Relaxed structures from a DFT study of an adlayer of atomic Al on Al/Ni-terminated NiAl(110)

They can include metastable forms and reference structures, such as a clean host or a free molecule. Learned potentials proposed many of the starting structures, and made any amorphous part.

A slab (48 Al and 32 Ni atoms), relaxed in rev-vdW-DF2 with the first 32 atoms held:
80
Lattice="9.9787 0 0 -3.3262 9.408 0 0 0 22.5" pbc="T T F"
Ni 0 0 6
Al 2.495 0 6
Ni 4.989 0 6
Al 7.484 0 6
Al -0.832 2.352 6
Ni 1.663 2.352 6
Al 4.158 2.352 6
Ni 6.652 2.352 6
Ni -1.663 4.704 6
Al 0.832 4.704 6
Ni 3.326 4.704 6
Al 5.821 4.704 6
Al -2.495 7.056 6
Ni 0 7.056 6
Al 2.495 7.056 6
Ni 4.989 7.056 6
Al 0.832 1.176 8.037
Ni 3.326 1.176 8.037
Al 5.821 1.176 8.037
Ni 8.316 1.176 8.037
Ni 0 3.528 8.037
Al 2.495 3.528 8.037
Ni 4.989 3.528 8.037
Al 7.484 3.528 8.037
Al -0.832 5.88 8.037
Ni 1.663 5.88 8.037
Al 4.158 5.88 8.037
Ni 6.653 5.88 8.037
Ni -1.663 8.232 8.037
Al 0.832 8.232 8.037
Ni 3.326 8.232 8.037
Al 5.821 8.232 8.037
Al 2.491 0.003 10.032
Ni 6.659 2.348 10.043
Al 4.154 2.355 10.032
Ni -1.657 4.7 10.043
Al 5.817 4.707 10.032
Ni 0.006 7.052 10.043
Al 7.48 7.059 10.032
Ni 1.669 9.404 10.044
Al 7.479 0.004 10.132
Ni 9.966 0.009 10.055
Ni 1.651 2.361 10.055
Al 9.142 2.356 10.132
Al 0.826 4.708 10.132
Ni 3.314 4.713 10.055
Al 2.49 7.059 10.132
Ni 4.977 7.065 10.055
Ni 3.324 1.178 12.039
Ni 4.987 3.53 12.039
Ni 6.65 5.881 12.039
Ni -1.665 8.234 12.039
Al 0.822 1.183 12.06
Al 5.814 1.181 12.074
Al 2.485 3.535 12.06
Al 7.477 3.533 12.075
Al -0.838 5.885 12.075
Al 4.149 5.886 12.06
Al 0.825 8.237 12.074
Al 5.812 8.238 12.06
Ni 8.329 1.165 12.363
Ni 0.014 3.518 12.364
Ni 1.677 5.871 12.364
Ni 3.34 8.222 12.362
Al 4.182 2.335 14.113
Al 5.845 4.687 14.113
Al -2.471 7.039 14.113
Al -0.807 9.391 14.113
Al 6.977 0.358 14.407
Al 8.641 2.71 14.407
Al 0.325 5.062 14.407
Al 1.988 7.415 14.407
Al 9.709 0.191 14.519
Al 1.394 2.543 14.52
Al 3.057 4.895 14.519
Al 4.72 7.247 14.519
Al 4.624 0.258 15.937
Al 6.288 2.611 15.937
Al 7.95 4.963 15.938
Al -0.366 7.314 15.938

A slab (48 Al and 32 Ni atoms), relaxed in rev-vdW-DF2 with the first 32 atoms held:
80
Lattice="9.9787 0 0 -3.3262 9.408 0 0 0 22.5" pbc="T T F"
Ni 0 0 6
Al 2.495 0 6
Ni 4.989 0 6
Al 7.484 0 6
Al -0.832 2.352 6
Ni 1.663 2.352 6
Al 4.158 2.352 6
Ni 6.652 2.352 6
Ni -1.663 4.704 6
Al 0.832 4.704 6
Ni 3.326 4.704 6
Al 5.821 4.704 6
Al -2.495 7.056 6
Ni 0 7.056 6
Al 2.495 7.056 6
Ni 4.989 7.056 6
Al 0.832 1.176 8.037
Ni 3.326 1.176 8.037
Al 5.821 1.176 8.037
Ni 8.316 1.176 8.037
Ni 0 3.528 8.037
Al 2.495 3.528 8.037
Ni 4.989 3.528 8.037
Al 7.484 3.528 8.037
Al -0.832 5.88 8.037
Ni 1.663 5.88 8.037
Al 4.158 5.88 8.037
Ni 6.653 5.88 8.037
Ni -1.663 8.232 8.037
Al 0.832 8.232 8.037
Ni 3.326 8.232 8.037
Al 5.821 8.232 8.037
Al 2.492 0.002 10.033
Ni 6.658 2.348 10.046
Al 4.154 2.354 10.033
Ni -1.658 4.7 10.046
Al 5.818 4.706 10.033
Ni 0.006 7.053 10.046
Al 7.481 7.058 10.033
Ni 1.668 9.404 10.046
Al 7.479 0.004 10.128
Ni 9.968 0.008 10.052
Ni 1.652 2.36 10.052
Al 9.142 2.356 10.128
Al 0.826 4.708 10.129
Ni 3.315 4.712 10.052
Al 2.49 7.06 10.128
Ni 4.979 7.064 10.052
Ni 3.321 1.181 12.042
Ni 4.983 3.532 12.04
Ni 6.648 5.883 12.043
Ni -1.667 8.235 12.043
Al 0.821 1.182 12.06
Al 5.813 1.182 12.076
Al 2.485 3.536 12.06
Al 7.476 3.533 12.075
Al -0.839 5.885 12.075
Al 4.148 5.887 12.058
Al 0.825 8.238 12.076
Al 5.811 8.239 12.06
Ni 8.331 1.164 12.355
Ni 0.017 3.515 12.355
Ni 1.68 5.869 12.355
Ni 3.343 8.221 12.354
Al 4.183 2.335 14.117
Al 5.844 4.685 14.116
Al -2.469 7.039 14.118
Al -0.806 9.391 14.117
Al 6.984 0.353 14.397
Al 8.648 2.704 14.397
Al 0.332 5.057 14.397
Al 1.996 7.409 14.397
Al 9.715 0.186 14.533
Al 1.4 2.538 14.525
Al 3.062 4.891 14.526
Al 4.726 7.242 14.53
Al 4.635 0.25 15.938
Al 6.299 2.602 15.939
Al 7.962 4.953 15.932
Al -0.352 7.305 15.934

A slab (48 Al and 32 Ni atoms), relaxed in rev-vdW-DF2 with the first 32 atoms held:
80
Lattice="9.9787 0 0 -3.3262 9.408 0 0 0 22.5" pbc="T T F"
Ni 0 0 6
Al 2.495 0 6
Ni 4.989 0 6
Al 7.484 0 6
Al -0.832 2.352 6
Ni 1.663 2.352 6
Al 4.158 2.352 6
Ni 6.652 2.352 6
Ni -1.663 4.704 6
Al 0.832 4.704 6
Ni 3.326 4.704 6
Al 5.821 4.704 6
Al -2.495 7.056 6
Ni 0 7.056 6
Al 2.495 7.056 6
Ni 4.989 7.056 6
Al 0.832 1.176 8.037
Ni 3.326 1.176 8.037
Al 5.821 1.176 8.037
Ni 8.316 1.176 8.037
Ni 0 3.528 8.037
Al 2.495 3.528 8.037
Ni 4.989 3.528 8.037
Al 7.484 3.528 8.037
Al -0.832 5.88 8.037
Ni 1.663 5.88 8.037
Al 4.158 5.88 8.037
Ni 6.653 5.88 8.037
Ni -1.663 8.232 8.037
Al 0.832 8.232 8.037
Ni 3.326 8.232 8.037
Al 5.821 8.232 8.037
Al 7.481 0.002 10.033
Ni 1.669 2.348 10.047
Al 9.144 2.354 10.033
Al 0.828 4.706 10.033
Ni 3.332 4.7 10.047
Al 2.491 7.058 10.033
Ni 4.995 7.052 10.047
Ni -3.32 9.404 10.047
Al 2.489 0.004 10.128
Ni 4.978 0.008 10.052
Al 4.153 2.356 10.128
Ni 6.641 2.36 10.052
Al 5.816 4.708 10.129
Ni 8.304 4.712 10.052
Ni -0.011 7.064 10.052
Al 7.479 7.06 10.128
Ni 8.31 1.18 12.042
Ni -0.006 3.533 12.041
Ni 1.657 5.885 12.042
Ni 3.32 8.236 12.041
Al 0.823 1.182 12.076
Al 5.811 1.184 12.059
Al 2.486 3.534 12.075
Al 7.474 3.535 12.059
Al -0.842 5.888 12.059
Al 4.149 5.886 12.076
Al 0.821 8.24 12.059
Al 5.812 8.238 12.076
Ni 3.342 1.165 12.352
Ni 5.005 3.517 12.351
Ni 6.668 5.869 12.352
Ni -1.648 8.221 12.352
Al -0.81 2.337 14.116
Al 0.853 4.689 14.116
Al 2.516 7.041 14.116
Al 4.179 9.394 14.116
Al 1.994 0.354 14.397
Al 3.658 2.706 14.397
Al 5.321 5.058 14.397
Al 6.984 7.41 14.397
Al 4.723 0.189 14.527
Al 6.386 2.541 14.528
Al 8.049 4.893 14.528
Al -0.266 7.245 14.528
Al 9.622 0.253 15.932
Al 1.306 2.605 15.932
Al 2.969 4.957 15.933
Al 4.632 7.309 15.933

A slab (32 Al and 32 Ni atoms), relaxed in rev-vdW-DF2 with the first 32 atoms held:
64
Lattice="9.9787 0 0 -3.3262 9.408 0 0 0 22.5" pbc="T T F"
Ni 0 0 6
Al 2.495 0 6
Ni 4.989 0 6
Al 7.484 0 6
Al -0.832 2.352 6
Ni 1.663 2.352 6
Al 4.158 2.352 6
Ni 6.652 2.352 6
Ni -1.663 4.704 6
Al 0.832 4.704 6
Ni 3.326 4.704 6
Al 5.821 4.704 6
Al -2.495 7.056 6
Ni 0 7.056 6
Al 2.495 7.056 6
Ni 4.989 7.056 6
Al 0.832 1.176 8.037
Ni 3.326 1.176 8.037
Al 5.821 1.176 8.037
Ni 8.316 1.176 8.037
Ni 0 3.528 8.037
Al 2.495 3.528 8.037
Ni 4.989 3.528 8.037
Al 7.484 3.528 8.037
Al -0.832 5.88 8.037
Ni 1.663 5.88 8.037
Al 4.158 5.88 8.037
Ni 6.653 5.88 8.037
Ni -1.663 8.232 8.037
Al 0.832 8.232 8.037
Ni 3.326 8.232 8.037
Al 5.821 8.232 8.037
Ni 0.001 0.001 10.027
Ni 4.991 0 10.028
Ni 1.663 2.35 10.027
Ni 6.652 2.353 10.027
Ni 3.323 4.703 10.028
Ni 8.314 4.703 10.027
Ni 0 7.053 10.028
Ni 4.989 7.058 10.028
Al 7.485 0.002 10.059
Al -0.832 2.351 10.057
Al 4.158 2.352 10.056
Al 0.83 4.702 10.059
Al 5.819 4.705 10.057
Al -2.495 7.056 10.056
Al 2.494 7.056 10.058
Al -0.83 9.406 10.057
Ni 3.329 1.174 11.978
Ni 8.317 1.177 11.979
Ni -0.004 3.523 11.979
Ni 4.986 3.527 11.978
Ni 1.661 5.877 11.979
Ni 6.65 5.882 11.978
Ni -1.663 8.228 11.978
Ni 3.326 8.232 11.979
Al 0.834 1.174 12.159
Al 5.823 1.177 12.159
Al 2.493 3.527 12.159
Al 7.482 3.53 12.159
Al -0.832 5.878 12.16
Al 4.157 5.881 12.158
Al 0.833 8.231 12.158
Al 5.821 8.234 12.159
